Relaxed crystal structures

La2AlIrO6 (P21/c), relaxed in r2SCAN:
{"group": "P2_1/n", "cell": {"a": 5.541, "b": 5.48, "c": 7.785, "beta": 89.61}, "sites": [["La", "4e", 0.4948, 0.0297, 0.2501], ["Ir", "2a", 0, 0, 0], ["Al", "2d", 0, 0, 0.5], ["O", "4e", 0.573, 0.4911, 0.2387], ["O", "4e", 0.2307, 0.2912, 0.0397], ["O", "4e", 0.2056, 0.2739, 0.4604]]}

La2MgIrO6 (P21/c), relaxed in r2SCAN:
{"group": "P2_1/n", "cell": {"a": 5.543, "b": 5.593, "c": 8.024, "beta": 89.5}, "sites": [["La", "4e", 0.4939, 0.0427, 0.2489], ["Ir", "2a", 0, 0, 0], ["Mg", "2d", 0, 0, 0.5], ["O", "4e", 0.5791, 0.4822, 0.2492], ["O", "4e", 0.2036, 0.2874, 0.0439], ["O", "4e", 0.2129, 0.2946, 0.4574]]}

NaSr7Ir4Ta4O24 (P1), relaxed in r2SCAN:
{"group": "P1", "cell": {"a": 7.924, "b": 7.954, "c": 7.93, "alpha": 90.02, "beta": 90.02, "gamma": 90.3}, "sites": [["Na", "1a", 0.2531, 0.2536, 0.2504], ["Sr", "1a", 0.2549, 0.7559, 0.2506], ["Sr", "1a", 0.752, 0.2574, 0.2505], ["Sr", "1a", 0.7559, 0.7557, 0.2494], ["Sr", "1a", 0.7438, 0.2435, 0.7494], ["Sr", "1a", 0.2468, 0.7422, 0.7493], ["Sr", "1a", 0.7435, 0.7444, 0.7506], ["Sr", "1a", 0.2432, 0.2432, 0.751], ["Ir", "1a", -0.0007, -0.0001, 0.0002], ["Ir", "1a", 0.5, 0.5, -0.0003], ["Ir", "1a", 0.4996, 0, 0.4998], ["Ir", "1a", -0.0001, 0.4994, 0.5002], ["Ta", "1a", 0.0026, 0.0024, 0.4972], ["Ta", "1a", 0.4966, 0.4966, 0.4966], ["Ta", "1a", 0.4963, 0.0033, 0.0029], ["Ta", "1a", 0.0031, 0.4968, 0.0034], ["O", "1a", 0.5311, 0.9847, 0.2471], ["O", "1a", 0.0266, 0.4763, 0.247], ["O", "1a", 0.4723, 0.5111, 0.2525], ["O", "1a", 0.9645, 0.0157, 0.2531], ["O", "1a", 0.47, 0.0132, 0.7536], ["O", "1a", 0.9733, 0.5226, 0.7544], ["O", "1a", 0.5296, 0.4897, 0.7459], ["O", "1a", 0.0311, 0.9811, 0.746], ["O", "1a", 0.2526, 0.0204, 0.0296], ["O", "1a", 0.754, 0.5182, 0.0292], ["O", "1a", 0.5222, 0.2525, 0.4904], ["O", "1a", 0.0197, 0.7535, 0.4784], ["O", "1a", 0.7451, 0.9796, 0.9703], ["O", "1a", 0.2471, 0.4846, 0.9675], ["O", "1a", 0.4795, 0.746, 0.5122], ["O", "1a", 0.9777, 0.2466, 0.5236], ["O", "1a", 0.2465, 0.0207, 0.4702], ["O", "1a", 0.7461, 0.5195, 0.4708], ["O", "1a", 0.5245, 0.2475, 0.0089], ["O", "1a", 0.0197, 0.7461, 0.0229], ["O", "1a", 0.7537, 0.9789, 0.53], ["O", "1a", 0.2525, 0.4825, 0.5319], ["O", "1a", 0.4778, 0.7538, 0.9878], ["O", "1a", 0.9778, 0.2526, 0.9754]]}

Sr7LaIr4Ta4O24 (P1), relaxed in r2SCAN:
{"group": "P1", "cell": {"a": 7.989, "b": 7.987, "c": 7.98, "alpha": 90, "beta": 90, "gamma": 90.38}, "sites": [["La", "1a", 0.2658, 0.2598, 0.2489], ["Sr", "1a", 0.2595, 0.7633, 0.2512], ["Sr", "1a", 0.7607, 0.2632, 0.2518], ["Sr", "1a", 0.7645, 0.761, 0.2491], ["Sr", "1a", 0.7419, 0.2366, 0.7486], ["Sr", "1a", 0.2399, 0.7356, 0.7481], ["Sr", "1a", 0.7373, 0.7408, 0.7518], ["Sr", "1a", 0.2364, 0.2398, 0.7509], ["Ir", "1a", 0.0008, 0.0002, 0.0006], ["Ir", "1a", 0.4995, 0.4993, 0.0009], ["Ir", "1a", 0.4995, 0.0002, 0.4998], ["Ir", "1a", 0.0008, 0.4994, 0.4994], ["Ta", "1a", -0.0023, -0.0008, 0.5012], ["Ta", "1a", 0.5019, 0.5017, 0.5025], ["Ta", "1a", 0.5026, -0.0022, -0.0008], ["Ta", "1a", -0.0015, 0.5004, -0.0026], ["O", "1a", 0.5255, 0.9646, 0.2444], ["O", "1a", 0.0341, 0.4589, 0.2443], ["O", "1a", 0.4576, 0.5203, 0.256], ["O", "1a", 0.9677, 0.0271, 0.2558], ["O", "1a", 0.4737, 0.0359, 0.7569], ["O", "1a", 0.9729, 0.5342, 0.7553], ["O", "1a", 0.5363, 0.4742, 0.7446], ["O", "1a", 0.0364, 0.9752, 0.7442], ["O", "1a", 0.2555, 0.0319, 0.0375], ["O", "1a", 0.756, 0.5258, 0.0345], ["O", "1a", 0.5224, 0.2554, 0.4643], ["O", "1a", 0.0298, 0.7562, 0.4702], ["O", "1a", 0.7451, 0.9744, 0.9687], ["O", "1a", 0.2445, 0.4695, 0.97], ["O", "1a", 0.4736, 0.7443, 0.5298], ["O", "1a", 0.972, 0.2443, 0.5293], ["O", "1a", 0.2447, 0.037, 0.4633], ["O", "1a", 0.7443, 0.5279, 0.4657], ["O", "1a", 0.5244, 0.2442, 0.039], ["O", "1a", 0.0299, 0.7434, 0.0324], ["O", "1a", 0.7553, 0.969, 0.5317], ["O", "1a", 0.256, 0.4673, 0.5307], ["O", "1a", 0.4701, 0.7555, 0.9678], ["O", "1a", 0.9711, 0.2552, 0.969]]}

KBa7Ir4Ta4O24 (P-43m), relaxed in r2SCAN:
{"group": "P-43m", "cell": {"a": 8.088}, "sites": [["K", "1a", 0, 0, 0], ["Ba", "1b", 0.5, 0.5, 0.5], ["Ba", "3c", 0, 0.5, 0.5], ["Ba", "3d", 0.5, 0, 0], ["Ir", "4e", 0.2498, 0.2498, 0.2498], ["Ta", "4e", 0.7529, 0.7529, 0.7529], ["O", "12i", 0.2516, 0.2516, 0.9963], ["O", "12i", 0.2498, 0.2498, 0.5044]]}

NaSr15Ir8Ta8O48 (R3), relaxed in r2SCAN:
{"group": "R3", "cell": {"a": 11.299, "c": 27.279}, "sites": [["Na", "3a", 0, 0, 0.1257], ["Sr", "3a", 0, 0, 0.3755], ["Sr", "3a", 0, 0, 0.6245], ["Sr", "3a", 0, 0, 0.8753], ["Sr", "9b", 0.4993, -0.0021, 0.124], ["Sr", "9b", 0.5015, 0.003, 0.3761], ["Sr", "9b", 0.5013, 0.0021, 0.6251], ["Sr", "9b", 0.4983, -0.0028, 0.8747], ["Ir", "3a", 0, 0, -0.0004], ["Ir", "3a", 0, 0, 0.4999], ["Ir", "9b", 0.4994, 0, 0.0001], ["Ir", "9b", 0.5006, 0.0005, 0.4999], ["Ta", "3a", 0, 0, 0.2489], ["Ta", "3a", 0, 0, 0.7499], ["Ta", "9b", 0.4999, -0.0002, 0.2499], ["Ta", "9b", 0.4981, -0.0041, 0.7504], ["O", "9b", 0.0646, 0.1726, 0.0401], ["O", "9b", 0.5613, 0.1702, 0.0419], ["O", "9b", 0.0619, 0.6687, 0.0425], ["O", "9b", 0.5625, 0.6702, 0.0422], ["O", "9b", 0.0618, 0.1697, 0.542], ["O", "9b", 0.5624, 0.1672, 0.5432], ["O", "9b", 0.062, 0.6702, 0.5418], ["O", "9b", 0.562, 0.6697, 0.5419], ["O", "9b", 0.9379, 0.8301, 0.9577], ["O", "9b", 0.4367, 0.83, 0.9582], ["O", "9b", 0.9376, 0.3301, 0.9578], ["O", "9b", 0.4377, 0.3305, 0.9579], ["O", "9b", 0.9366, 0.8291, 0.4582], ["O", "9b", 0.4385, 0.8305, 0.4578], ["O", "9b", 0.94, 0.3314, 0.4577], ["O", "9b", 0.4386, 0.3304, 0.458]]}

NaSr7Ir4Nb4O24 (R3), relaxed in r2SCAN:
{"group": "R3", "cell": {"a": 11.264, "c": 13.648}, "sites": [["Na", "3a", 0, 0, 0.2506], ["Sr", "3a", 0, 0, 0.7506], ["Sr", "9b", 0.4994, 0, 0.2493], ["Sr", "9b", 0.5003, -0.0001, 0.7505], ["Ir", "3a", 0, 0, -0.0007], ["Ir", "9b", 0.5, -0.0004, 0], ["Nb", "3a", 0, 0, 0.4973], ["Nb", "9b", 0.502, 0.0044, 0.5007], ["O", "9b", 0.9347, 0.829, 0.0806], ["O", "9b", 0.437, 0.8331, 0.0857], ["O", "9b", 0.9369, 0.3317, 0.0843], ["O", "9b", 0.4362, 0.3308, 0.084], ["O", "9b", 0.0644, 0.1698, 0.916], ["O", "9b", 0.5638, 0.1688, 0.9161], ["O", "9b", 0.0615, 0.6681, 0.9156], ["O", "9b", 0.5636, 0.6686, 0.916]]}

NaSr3Ir2Ta2O12 (R-3), relaxed in r2SCAN:
{"group": "R-3", "cell": {"a": 11.221, "c": 13.633}, "sites": [["Na", "6c", 0, 0, 0.2506], ["Sr", "18f", 0.0001, 0.4991, 0.7505], ["Ir", "3a", 0, 0, 0], ["Ir", "9e", 0.5, 0, 0], ["Ta", "3b", 0, 0, 0.5], ["Ta", "9d", 0.5, 0, 0.5], ["O", "18f", 0.0009, 0.7284, 0.7513], ["O", "18f", 0.0021, 0.2312, 0.7507], ["O", "18f", 0.064, 0.1668, 0.4192], ["O", "18f", 0.0665, 0.895, 0.919]]}

La4HfIr3O14 (R-3m), relaxed in r2SCAN:
{"group": "R-3m", "cell": {"a": 7.44, "c": 18.49}, "sites": [["La", "3b", 0, 0, 0.5], ["La", "9e", 0.5, 0, 0], ["Hf", "3a", 0, 0, 0], ["Ir", "9d", 0.5, 0, 0.5], ["O", "18h", 0.1355, 0.8645, 0.1902], ["O", "18h", 0.8604, 0.1396, 0.0576], ["O", "6c", 0, 0, 0.3762]]}

La2Ir2O7 (Cmc21), relaxed in r2SCAN:
{"group": "Cmc2_1", "cell": {"a": 3.97, "b": 26.039, "c": 5.538}, "sites": [["La", "4a", 0, 0.2953, 0.32], ["La", "4a", 0, 0.4444, 0.7712], ["Ir", "4a", 0, 0.8416, 0.7766], ["Ir", "4a", 0, 0.9445, 0.2827], ["O", "4a", 0, 0.0142, 0.1003], ["O", "4a", 0, 0.909, 0.9626], ["O", "4a", 0, 0.8777, 0.4503], ["O", "4a", 0, 0.7951, 0.0523], ["O", "4a", 0, 0.7798, 0.5716], ["O", "4a", 0, 0.4557, 0.2918], ["O", "4a", 0, 0.3467, 0.7663]]}

La2Ir2O7 (Imma), relaxed in r2SCAN:
{"group": "Imma", "cell": {"a": 7.425, "b": 10.515, "c": 7.328}, "sites": [["La", "4a", 0, 0, 0], ["La", "4d", 0.25, 0.25, 0.75], ["Ir", "4c", 0.25, 0.25, 0.25], ["Ir", "4b", 0, 0, 0.5], ["O", "4e", 0, 0.25, 0.1297], ["O", "8h", 0, 0.3926, 0.7304], ["O", "16j", 0.2071, 0.3819, 0.4398]]}
